Relaxed structures: I4/mmm Sr4As2O(001) on Pn-3m SiC2N4(100)

2 cells of Sr4As2O(001) on 1 of SiC2N4(100), with [110] along [010]; the film is strained by −3.0% and −3.0% in the plane and +1.6% along its normal. The learned potential PET-MAD placed the film on the substrate, for up to three pairs of terminations. DFT then relaxed up to 6 Å on each side of the interface, with the rest of the substrate held and the rest of the film rigid, and the same atoms of each slab alone.

The interface (12 As, 12 C, 24 N, 6 O, 6 Si and 24 Sr atoms), relaxed in r2SCAN+rVV10:
84
Lattice="6.6394 0 0 0 6.6394 0 0 0 57.6" pbc="T T F"
N 6.245 0.364 6.918
C 5.954 1.145 7.739
N 5.714 2.079 8.619
Si 4.479 2.368 9.585
N 3.153 1.408 9.824
C 2.099 1.256 10.411
N 4.383 3.797 10.451
C 5.116 4.765 10.595
N 5.746 5.757 10.776
N 1.054 1.085 10.963
Si 0.052 0.044 11.847
N 5.674 0.966 12.777
N 0.966 5.674 12.777
C 4.98 1.66 13.471
C 1.66 4.98 13.471
N 4.286 2.354 14.165
N 2.354 4.286 14.165
Si 3.32 3.32 15.131
N 2.354 2.354 16.097
N 4.286 4.286 16.097
C 1.66 1.66 16.791
C 4.98 4.98 16.791
N 0.966 0.966 17.485
N 5.674 5.674 17.485
Si 0 0 18.451
N 5.674 0.966 19.417
N 0.966 5.674 19.417
C 4.98 1.66 20.111
C 1.66 4.98 20.111
N 4.286 2.354 20.805
N 2.354 4.286 20.805
Si 3.293 3.301 21.779
N 2.266 2.33 22.699
N 4.211 4.287 22.795
C 5.251 4.775 23.164
C 2.046 1.299 23.289
N 6.232 5.35 23.579
N 1.768 0.313 23.93
Si 1.253 5.335 23.954
N 1.511 4.631 25.484
C 2.378 3.703 25.655
N 3.162 2.84 25.833
Sr 0.429 5.196 27.846
Sr 3.641 1.941 28.05
As 0.289 1.98 28.899
As 3.6 5.308 28.934
Sr 5.266 0.319 31.145
Sr 5.261 3.65 31.147
Sr 1.929 0.323 31.157
Sr 1.935 3.645 31.165
O 3.6 1.982 31.495
O 0.278 5.301 31.558
As 0.278 1.983 33.441
As 3.597 5.303 33.441
Sr 3.595 1.984 34.051
Sr 0.275 5.304 34.051
Sr 0.274 1.984 36.581
Sr 3.594 5.304 36.581
As 3.594 1.983 37.191
As 0.274 5.303 37.191
Sr 1.936 0.324 39.456
Sr 5.255 0.324 39.455
O 0.276 1.984 39.454
Sr 1.936 3.644 39.455
Sr 5.255 3.644 39.456
O 3.596 5.304 39.454
As 3.597 1.983 41.719
As 0.278 5.303 41.719
Sr 0.275 1.984 42.329
Sr 3.595 5.304 42.329
Sr 3.594 1.984 44.859
Sr 0.274 5.304 44.859
As 0.274 1.983 45.47
As 3.594 5.303 45.47
Sr 1.934 0.324 47.789
Sr 5.256 0.325 47.79
Sr 1.936 3.645 47.79
Sr 5.254 3.643 47.789
O 3.594 1.981 47.971
O 0.275 5.301 47.971
As 0.276 1.978 50.023
As 3.596 5.298 50.023
Sr 3.594 1.989 50.577
Sr 0.274 5.309 50.577

The strained slab of I4/mmm Sr4As2O(001) alone (12 As, 6 O and 24 Sr atoms), relaxed in r2SCAN+rVV10:
42
Lattice="6.6394 0 0 0 6.6394 0 0 0 35.84" pbc="T T F"
Sr 2.921 2.405 6.813
Sr 6.242 5.73 6.813
As 6.241 2.406 7.342
As 2.921 5.727 7.342
O 2.921 2.407 9.386
O 6.241 5.727 9.385
Sr 4.561 0.726 9.578
Sr 1.242 0.766 9.579
Sr 4.602 4.045 9.574
Sr 1.281 4.086 9.575
As 6.241 2.407 11.906
As 2.921 5.727 11.906
Sr 2.919 2.408 12.516
Sr 6.239 5.728 12.516
Sr 6.237 2.408 15.046
Sr 2.918 5.728 15.046
As 2.918 2.407 15.657
As 6.238 5.726 15.657
Sr 1.259 0.748 17.921
Sr 4.579 0.748 17.92
O 6.239 2.408 17.92
Sr 1.259 4.067 17.92
Sr 4.579 4.068 17.921
O 2.919 5.728 17.92
As 2.921 2.407 20.184
As 6.241 5.727 20.184
Sr 6.239 2.408 20.794
Sr 2.919 5.728 20.794
Sr 2.918 2.408 23.324
Sr 6.237 5.728 23.324
As 6.238 2.407 23.935
As 2.918 5.726 23.935
Sr 1.258 0.748 26.255
Sr 4.58 0.749 26.255
Sr 1.26 4.069 26.255
Sr 4.577 4.067 26.255
O 2.918 2.405 26.436
O 6.238 5.725 26.436
As 6.239 2.402 28.489
As 2.919 5.722 28.489
Sr 2.917 2.413 29.042
Sr 6.237 5.733 29.042
